Relaxed structures: amorphous Ti38Al30Si17Nb15 oxide

A learned potential made each cell by melting and quenching, and DFT then relaxed it at 0 K.

A cell of the glass, with its volume free (Al11Nb5O67Si6Ti13), relaxed in r2SCAN+rVV10:
102
Lattice="10.5536 0 0 0 10.5536 0 0 0 10.5536" pbc="T T T"
O 9.96 0.741 0.243
Ti 1.758 7.353 0.231
O 5.754 8.185 0.159
O 1.273 9.017 0.183
O 3.99 10.256 0.243
O 9.753 4.79 0.525
Nb 2.32 3.259 0.742
Si 7.261 8.219 0.744
O 2.201 5.163 0.762
Al 0.984 0.072 0.981
Al 6.69 2.543 1.135
O 7.829 6.753 1.06
Al 8.766 10.379 1.164
O 7.44 0.951 1.3
O 7.282 4.104 1.496
O 3.088 7.529 1.58
O 0.944 2.2 1.707
O 5.047 5.809 1.655
Al 9.313 5.974 1.723
Ti 3.777 9.334 1.723
O 0.072 7.17 1.907
Al 3.365 5.682 2.072
O 7.477 9.141 2.112
O 10.162 9.79 2.206
O 3.428 3.696 2.278
O 2.262 10.347 2.304
Ti 6.608 5.461 2.403
O 5.684 2.022 2.569
Al 6.449 0.413 2.718
O 5.086 9.847 2.796
Si 0.076 2.448 3.047
Si 10.453 8.375 3.034
O 9.056 2.164 3.223
O 8.574 5.55 3.228
Al 4.5 2.951 3.519
O 0.548 3.883 3.572
O 2.596 5.882 3.643
O 5.732 4.427 3.734
O 6.437 7.21 3.678
Al 2.09 0.381 3.976
O 3.361 1.607 4.011
O 9.149 8.014 3.972
O 1.192 8.511 3.997
Al 7.497 8.719 3.978
O 7.681 0.033 4.073
O 0.555 1.253 4.064
O 3.936 7.999 4.63
Al 8.932 6.123 4.834
Ti 2.322 7.139 4.804
Nb 9.106 1.108 4.995
Si 5.441 7.507 4.967
Si 0.509 4.156 5.186
O 0.062 5.714 5.245
O 4.654 3.114 5.354
O 6.348 8.777 5.475
Ti 5.951 4.495 5.581
O 7.821 4.536 5.559
O 2.375 0.078 5.696
O 9.91 3.106 5.822
O 1.92 3.613 5.812
Ti 3.783 1.518 5.91
O 5.406 6.18 5.913
O 10.054 10.423 5.879
O 5.219 0.522 5.96
O 8.185 6.972 6.142
O 7.891 1.737 6.325
O 2.739 6.292 6.38
Ti 8.318 3.374 6.991
O 1.259 8.22 7.123
Ti 1.221 10.035 7.122
Nb 5.915 9.874 7.304
O 6.305 3.677 7.378
O 1.134 1.692 7.654
O 3.673 2.208 7.712
Ti 2.011 3.45 7.65
O 0.776 4.971 7.655
Si 8.213 6.762 7.712
O 4.833 8.422 7.774
O 7.683 9.855 7.769
Ti 1.907 6.621 7.899
O 8.614 5.179 8.106
O 3.259 4.559 8.334
O 2.659 10.163 8.266
O 9.349 7.653 8.384
O 6.836 7.093 8.484
O 10.367 10.333 8.481
O 9.362 2.883 8.616
O 5.304 0.431 8.667
Al 8.997 9.279 8.751
Nb 5.045 3.677 8.861
Ti 0.133 1.546 9.182
Ti 5.155 7.235 9.199
Ti 3.549 0.715 9.321
Nb 10.166 4.763 9.29
O 3.07 7.2 9.32
O 5.297 5.387 9.479
O 1.039 3.411 9.625
O 0.634 6.403 9.595
O 6.172 2.795 10.026
O 3.724 2.68 10.227
O 1.807 1.139 10.277
O 8.323 9.156 10.419

A cell of the glass, with its volume free (Al9Nb5O64Si6Ti13), relaxed in r2SCAN+rVV10:
97
Lattice="10.5475 0 0 0 10.5475 0 0 0 10.5475" pbc="T T T"
Ti 9.33 3.157 0.133
O 0.258 4.092 0.136
Si 9.106 6.277 0.057
Al 1.993 3.936 0.24
O 2.516 5.649 0.305
O 5.002 9.679 0.304
Ti 6.65 8.434 0.616
O 4.785 1.729 0.835
Al 4.107 6.304 0.946
O 7.858 9.578 1.248
O 2.743 0.011 1.301
Si 4.355 0.248 1.316
O 7.853 3.369 1.282
Nb 5.794 3.298 1.488
O 2.164 2.892 1.65
O 8.917 6.033 1.62
O 9.99 2.108 1.74
O 4.479 4.742 1.658
Ti 1.863 8.677 1.693
O 0.311 9.954 1.78
Nb 1.286 1.288 1.93
O 6.487 7.372 2.042
O 0.89 7.29 2.097
O 3.615 7.566 2.068
Al 9.209 9.707 2.358
O 6.67 1.779 2.575
Al 10.039 6.616 2.807
Ti 8.43 2.229 2.858
O 4.67 10.544 2.912
O 4.577 2.788 3.239
O 6.349 4.514 3.185
Al 6.642 6.25 3.383
O 9.223 8.229 3.383
O 8.818 0.481 3.47
O 10.516 5.169 3.649
O 2.307 8.934 3.567
O 1.904 0.899 3.705
O 2.772 5.531 3.662
Al 5.503 1.326 3.855
Ti 3.344 7.356 3.942
Nb 4.319 4.557 3.954
O 5.046 6.41 4.2
O 8.68 3.193 4.33
Al 3.31 10.288 4.259
O 7.862 6.499 4.602
Si 8.797 7.759 4.933
O 6.746 0.803 4.983
O 4.21 8.772 5.041
O 4.244 1.128 5.09
O 0.607 2.605 5.089
Nb 10.184 4.141 5.108
Ti 8.312 0.209 5.431
O 10.257 7.199 5.375
O 10.3 10.465 5.42
Ti 1.062 0.946 5.767
O 3.942 4.144 5.754
O 2.508 7.135 5.831
O 8.135 8.886 5.902
O 2.539 10.344 6.081
O 1.303 4.832 6.411
Ti 3.255 8.651 6.639
O 9.256 4.658 6.656
Ti 4.163 1.089 6.904
O 8.501 1.215 6.94
O 2.47 2.273 6.97
Nb 0.784 6.938 6.979
Ti 2.767 4.097 7.23
O 4.994 10.104 7.23
O 1.374 8.542 7.507
O 0.442 1.049 7.754
O 6.935 4.061 7.794
O 6.833 6.745 7.829
O 9.427 7.024 7.824
O 4.984 2.398 7.894
Ti 8.147 5.371 7.877
Si 9.414 0.84 8.221
O 4.507 5.011 8.217
O 4.123 8.001 8.192
Ti 8.07 8.356 8.383
O 1.764 6.112 8.497
Si 5.55 3.741 8.555
Al 5.199 6.649 8.578
O 9.127 9.827 8.584
O 3.349 0.306 8.832
Ti 1.968 1.498 8.903
Al 4.766 9.595 8.971
O 6.515 9.047 9.071
O 2.5 3.329 9.199
O 9.07 1.893 9.415
O 8.631 4.979 9.697
Si 1.61 6.751 9.993
O 5.825 3.73 10.146
O 8.12 7.51 10.137
O 0.029 6.776 10.238
O 5.259 6.85 10.307
O 1.113 1.313 10.404
O 2.215 8.175 10.416

A cell of the glass, with its volume free (Al11Nb5O67Si6Ti13), relaxed in r2SCAN+rVV10:
102
Lattice="10.7441 0 0 0 10.7441 0 0 0 10.7441" pbc="T T T"
Ti 9.117 8.041 0.059
O 1.27 5.62 0.363
O 2.457 8.192 0.502
Ti 7.902 0.245 0.634
O 8.436 2 0.623
O 5.201 7.434 0.597
O 4.474 4.72 0.8
Ti 10.448 4.957 0.803
Ti 5.991 5.632 0.973
O 7.724 7.105 1.039
O 7.351 4.118 1.064
O 4.586 9.961 1.228
O 1.964 1.19 1.255
O 10.284 8.059 1.428
Al 3.9 8.301 1.429
O 10.659 3.243 1.517
O 8.043 9.425 1.592
O 10.051 0.265 1.681
Al 0.425 1.585 1.866
O 6.824 1.022 2.327
O 4.255 1.934 2.611
Ti 7.341 2.803 2.59
O 10.289 5.426 2.617
Ti 7.239 7.864 2.636
Ti 9.762 9.573 2.7
O 6.308 6.202 2.839
O 3.606 7.66 2.997
Nb 4.871 0.28 3.068
O 1.838 3.821 3.236
Al 0.041 3.726 3.404
O 8.812 7.901 3.46
O 0.657 8.829 3.548
O 0.319 1.85 3.616
O 8.838 3.185 3.601
O 6.148 3.534 3.632
Ti 10.662 7.032 3.552
O 6.249 9.291 3.57
O 3.253 10.295 3.581
Ti 3.428 3.317 3.687
O 4.062 5.047 4.055
O 9.42 10.554 4.225
O 1.492 6.418 4.314
Ti 3.449 6.829 4.536
Ti 5.901 5.336 4.592
Al 1.964 9.567 4.558
Si 10.54 0.864 4.817
O 5.366 0.559 4.908
O 7.745 5.185 5.123
O 5.225 6.933 5.107
O 10.586 4.25 5.22
O 9.933 6.607 5.192
O 3.358 2.49 5.267
Al 8.831 3.68 5.332
O 1.052 0.05 5.368
Nb 6.751 9.648 5.527
O 2.929 8.464 5.624
O 9.783 1.884 5.829
O 7.699 8.121 5.866
Al 4.185 1.217 6.097
Al 8.38 6.555 6.072
Nb 0.792 5.753 6.227
O 7.694 0.177 6.439
O 2.712 5.714 6.45
O 5.405 4.744 6.497
O 7.786 3.069 6.707
O 5.454 9.349 6.745
O 0.532 7.604 6.807
Al 8.597 1.502 7.046
O 3.292 10.742 6.994
O 5.312 1.827 7.309
Ti 3.707 9.076 7.295
Nb 6.037 3.407 7.714
Al 4.027 5.585 7.651
O 8.387 5.902 7.658
O 0.256 5.156 7.901
O 4.896 7.129 7.861
O 10.673 9.989 7.919
Si 0.663 8.575 8.059
O 2.256 8.504 8.461
O 9.274 1.381 8.604
O 4.472 4.13 8.668
Al 9.496 5.371 8.824
Si 10.254 0.243 9.155
O 3.017 5.943 9.276
O 6.94 3.068 9.362
Nb 5.929 7.549 9.418
O 0.108 7.875 9.436
O 7.571 8.278 9.356
O 4.727 9.244 9.384
O 0.91 0.845 9.704
O 9.383 3.935 9.916
O 6.369 5.771 9.882
O 3.666 0.809 10.021
O 2.358 3.064 10.136
Al 3.443 4.39 10.129
Ti 1.801 7.114 10.072
O 9.295 10.113 10.193
O 6.362 0.29 10.418
Si 2.231 1.497 10.448
O 9.484 6.199 10.406
Si 4.816 10.506 10.398
Si 8.025 3.299 10.511

A cell of the glass, with its volume free (Al10Nb6O66Si5Ti13), relaxed in r2SCAN+rVV10:
100
Lattice="10.6396 0 0 0 10.6396 0 0 0 10.6396" pbc="T T T"
Al 6.19 9.392 0.001
Ti 3.651 7.206 0.233
O 10.025 4.9 0.35
O 5.506 7.815 0.42
O 9.343 0.969 0.455
O 7.272 5.631 0.49
Al 8.978 6.424 0.5
O 0.129 7.124 0.528
Al 3.352 0.06 0.674
O 0.929 2.486 0.864
Ti 1.011 8.611 1.092
O 7.253 10.003 1.231
O 1.505 0.004 1.411
Nb 7.466 1.374 1.4
O 3.327 1.612 1.624
O 8.128 7.593 1.551
O 2.444 7.52 1.747
O 4.416 6.052 1.784
Ti 10.613 4.131 1.924
Ti 6.231 6.727 1.852
O 4.225 9.778 1.958
O 5.817 1.391 2.126
O 1.659 4.772 2.19
O 7.933 3.05 2.311
O 10.369 9.022 2.287
Ti 1.562 1.628 2.472
Ti 8.602 9.17 2.524
Ti 2.824 5.952 2.865
O 8.533 0.475 2.984
Al 4.346 2.024 3.025
O 10.564 2.611 3.052
O 5.842 8.017 3.089
O 9.773 5.083 3.236
O 5.384 3.437 3.435
O 6.996 5.775 3.382
O 2.622 2.569 3.707
Nb 7.081 3.966 3.825
Nb 4.584 9.584 3.751
Al 9.526 1.516 3.971
O 1.295 6.777 4.012
O 0.583 0.609 4.057
O 8.439 8.358 4.122
O 4.261 0.686 4.246
O 3.568 5.247 4.339
O 3.201 8.489 4.423
Al 0.1 5.546 4.595
Ti 6.832 7.87 4.813
O 8.438 2.727 4.902
O 6.113 9.483 4.945
Si 1.889 7.844 5.13
Al 2.257 3.029 5.359
O 0.846 9.039 5.444
O 1.167 4.417 5.562
O 5.307 6.739 5.645
O 9.28 0.675 5.731
O 6.45 4.304 5.658
Ti 0.488 0.134 5.76
Ti 4.726 4.881 5.75
O 6.472 1.305 5.912
O 3.929 3.084 6.013
O 10.086 6.227 6.093
Si 7.999 1.694 6.167
O 1.558 1.62 6.29
O 2.246 6.994 6.442
Al 4.992 1.789 6.74
O 7.291 7.793 6.656
Ti 0.872 5.813 7.089
O 4.799 9.032 7.239
Ti 5.178 7.226 7.449
O 3.779 0.699 7.5
O 4.229 5.438 7.509
O 8.218 2.081 7.719
O 9.78 9.094 7.749
O 1.764 9.65 7.868
Ti 2.235 1.689 8.212
O 5.628 2.545 8.165
Nb 8.196 8.087 8.263
O 0.625 4.803 8.507
O 2.826 3.254 8.641
O 0.838 7.256 8.641
Si 0.529 8.835 8.572
Nb 3.635 9.623 8.622
O 0.379 1.543 8.7
O 6.5 6.639 8.689
Si 7.091 2.647 8.78
O 7.472 4.21 8.98
O 3.966 7.65 8.951
Al 3.615 4.741 9.07
O 7.225 9.277 9.218
O 8.95 6.869 9.402
Si 6.557 5.32 9.69
O 2.526 0.683 9.773
Al 0.713 5.88 9.916
O 5.044 4.915 10.025
O 0.273 9.517 10.055
O 4.799 10.327 10.055
O 7.114 1.93 10.246
O 2.55 5.766 10.151
Nb 0.365 0.945 10.448
O 2.758 8.922 10.518

A cell of the glass, with its volume free (Al11Nb5O67Si6Ti13), relaxed in r2SCAN+rVV10:
102
Lattice="10.8293 0 0 0 10.8293 0 0 0 10.8293" pbc="T T T"
O 6.449 3.219 0.131
O 2.302 9.014 0.056
O 4.302 4.647 0.321
O 0.529 0.113 0.401
Al 0.211 6.616 0.396
O 2.07 3.394 0.582
O 10.702 8.296 0.654
O 1.864 6.271 0.89
Si 0.949 9.454 0.865
Ti 1.312 1.64 1.123
O 6.409 7.423 1.075
O 9.796 5.708 1.193
Si 4.698 0.721 1.364
O 8.634 2.407 1.424
O 3.078 0.928 1.503
Nb 2.865 4.941 1.599
Ti 8.151 6.287 1.578
Ti 7.091 3.08 1.854
O 4.759 10.073 2.043
O 7.219 4.892 2.118
Ti 6.154 8.832 2.191
O 5.501 1.793 2.317
O 7.619 9.96 2.3
O 1.297 9.7 2.464
O 0.903 1.437 2.806
O 1.746 4.268 3.002
O 4.042 5.724 2.97
O 8.44 7.101 3.27
Ti 2.805 10.655 3.425
Al 0.125 10.784 3.494
O 9.357 0.891 3.616
O 5.92 8.052 3.737
Si 8.403 10.36 3.661
O 7.241 2.673 3.812
O 9.775 9.399 3.793
O 9.892 3.952 4.022
O 3.59 1.339 4.139
Al 5.557 2.1 4.141
O 0.153 6.505 4.129
O 3.612 9.335 4.24
Al 8.913 2.531 4.358
Ti 0.572 4.804 4.381
O 4.627 3.585 4.531
Al 7.165 7.112 4.511
Al 9.826 7.759 4.558
Ti 4.434 5.486 4.708
O 1.367 10.618 4.774
O 7.452 10.359 4.894
Ti 2.902 2.786 5.193
O 2.604 4.78 5.309
O 6.256 5.824 5.271
O 1.022 2.813 5.531
O 3.663 7.09 5.602
O 5.764 1.316 5.702
O 8.341 7.756 5.659
Si 3.964 8.69 5.696
O 9.302 2.213 6.031
O 0.06 8.423 6.072
O 5.372 9.18 6.255
Al 6.411 10.591 6.28
Si 10.775 2.178 6.631
Ti 1.079 9.91 6.573
O 0.724 5.826 6.728
O 2.838 9.316 6.717
O 3.548 2.383 6.753
O 6.548 3.549 7.035
O 4.493 5.189 6.986
O 0.368 0.665 7.058
Al 5.328 2.332 7.161
Ti 6.437 5.264 7.246
Nb 2.67 5.576 7.175
Al 8.024 8.265 7.323
O 8.343 5.364 7.434
O 7.632 9.997 7.54
Ti 0.317 7.396 7.732
O 0.184 3.052 7.996
O 6.693 7.338 8.018
O 5.722 0.815 8.099
O 2.351 7.132 8.152
O 9.407 7.629 8.208
O 0.969 9.096 8.38
O 2.431 4.531 8.721
O 3.671 10.403 8.869
O 4.758 2.915 9.002
Nb 9.017 5.572 9.136
Nb 2.933 8.812 9.133
O 6.006 5.252 9.221
Ti 7.042 10.783 9.193
Al 4.247 1.186 9.279
Nb 1.412 3.114 9.444
O 2.474 1.666 9.455
O 0.06 6.072 9.499
O 4.429 7.763 9.642
O 8.851 3.867 9.727
O 8.333 0.958 9.802
Ti 6.232 7.449 9.828
O 6.794 9.198 10.006
Si 5.36 4.015 10.071
O 8.003 6.559 10.366
Al 9.077 2.343 10.559
O 5.232 0.747 10.687
O 0.01 2.461 10.651

A cell of the glass, with its volume free (Al9Nb5O64Si6Ti13), relaxed in r2SCAN+rVV10:
97
Lattice="10.7195 0 0 0 10.7195 0 0 0 10.7195" pbc="T T T"
O 1.91 0.095 0.238
O 2.863 2.645 0.163
O 9.996 4.902 0.248
O 4.072 5.466 0.216
O 9.798 0.104 0.422
Al 3.957 7.19 0.382
O 6.643 10.287 0.383
Ti 4.451 3.795 0.565
O 8.129 7.057 0.647
O 5.686 7.886 0.567
O 7.979 1.885 0.662
O 6.473 4.196 1.018
O 5.227 1.947 1.211
O 0.321 2.423 1.186
Ti 6.52 0.877 1.616
Nb 1.806 1.268 1.65
Si 6.936 7.534 1.596
Al 9.53 1.42 1.788
Ti 10.571 4.317 1.819
O 3.014 7.635 1.783
O 1.59 4.878 2.201
O 4.39 4.309 2.574
Al 6.084 4.7 2.642
O 0.27 0.503 2.676
O 8.204 0.574 2.711
O 6.38 6.419 2.676
O 9.289 3.025 2.815
O 10.055 5.769 2.808
O 7.399 8.576 2.77
O 2.964 10.588 2.814
O 2.83 2.303 2.882
O 0.909 8.318 3.207
Ti 3.084 8.71 3.169
O 5.815 0.736 3.53
Ti 0.888 6.475 3.463
O 4.838 8.568 3.45
Ti 2.787 4.21 3.591
Al 0.207 9.833 3.76
O 7.019 4.07 3.897
Ti 4.043 1.201 3.959
Si 8.399 3.345 4.172
O 2.723 5.962 4.177
Nb 6.349 7.801 4.325
Nb 7.621 0.118 4.485
O 1.17 3.737 4.517
O 9.33 9.897 4.528
O 7.954 1.977 4.972
O 3.926 3.106 4.98
O 2.868 8.331 5.119
O 9.321 4.191 5.171
O 0.365 6.144 5.191
O 5.103 6.575 5.19
O 6.489 9.485 5.172
O 0.939 10.155 5.309
O 3.617 0.352 5.387
Si 0.138 4.543 5.463
Al 3.398 6.733 5.737
O 7.382 7.143 5.918
Al 2.494 9.828 5.996
Al 10.003 10.325 6.223
O 10.579 1.347 6.365
O 8.181 0.132 6.503
O 5.777 2.181 6.698
O 3.107 5.195 6.732
Nb 4.422 3.464 6.786
O 0.456 4.186 7.042
O 10.147 8.857 7.089
Ti 7.489 1.697 7.209
O 5.762 4.794 7.204
Nb 6.082 6.631 7.173
O 4.305 7.554 7.281
O 8.716 2.959 7.494
Ti 10.414 2.345 7.726
O 2.679 9.622 7.691
Al 1.678 5.319 7.816
O 1.279 6.993 7.772
O 3.278 2.681 8.044
Si 0.036 7.931 8.22
Si 3.793 8.726 8.437
O 9.691 0.761 8.731
O 9.666 6.847 8.814
O 6.579 7.225 8.824
O 5.117 9.546 8.818
O 7.131 1.544 9.019
O 1.09 1.849 9.072
O 1.829 4.437 9.288
O 7.984 9.41 9.27
Si 2.292 2.911 9.367
O 7.818 4.574 9.392
O 0.419 8.99 9.436
O 5.271 3.398 9.659
O 3.288 7.902 9.705
Al 6.374 8.858 9.79
Ti 0.393 10.714 9.831
Ti 8.234 0.265 9.953
Ti 8.793 5.944 10.062
Ti 6.964 3.218 10.208
